Relaxed surfaces of LiAsTeO6 (P312)

Miller indices refer to the conventional cell with roughly a = 5.0 Å, c = 4.7 Å. A slab's termination, or an adsorbate's site, needn't be the most stable one. Unless it was free, the lattice is the bulk crystal's, which may come from another functional.

A (0001) slab (3 As, 3 Li, 18 O and 3 Te atoms), relaxed in r2SCAN with the first 9 atoms held:
27
Lattice="4.9565 0 0 -2.4783 4.2925 0 0 0 27.1289" pbc="T T F"
Li 0 0 11.86
O -0.862 1.607 13.183
O 1.518 2.743 13.183
O -0.656 4.235 13.183
Te 2.478 1.431 14.226
As 0 2.862 14.226
O 0.862 1.607 15.268
O -1.518 2.743 15.268
O 0.656 4.235 15.268
Li 0 0 7.783
O -0.875 1.63 8.268
O 1.504 2.719 8.268
O -0.629 4.236 8.268
Te 2.478 1.431 9.392
As 0 2.862 9.358
O 0.821 1.584 10.366
O -1.517 2.79 10.366
O 0.696 4.212 10.366
Li 0 0 17.021
O -0.863 1.597 17.968
O 1.527 2.746 17.968
O -0.664 4.242 17.968
As 0 2.862 19.048
Te 2.478 1.431 19.06
O 0.863 1.63 20.058
O -1.498 2.73 20.058
O 0.635 4.225 20.058
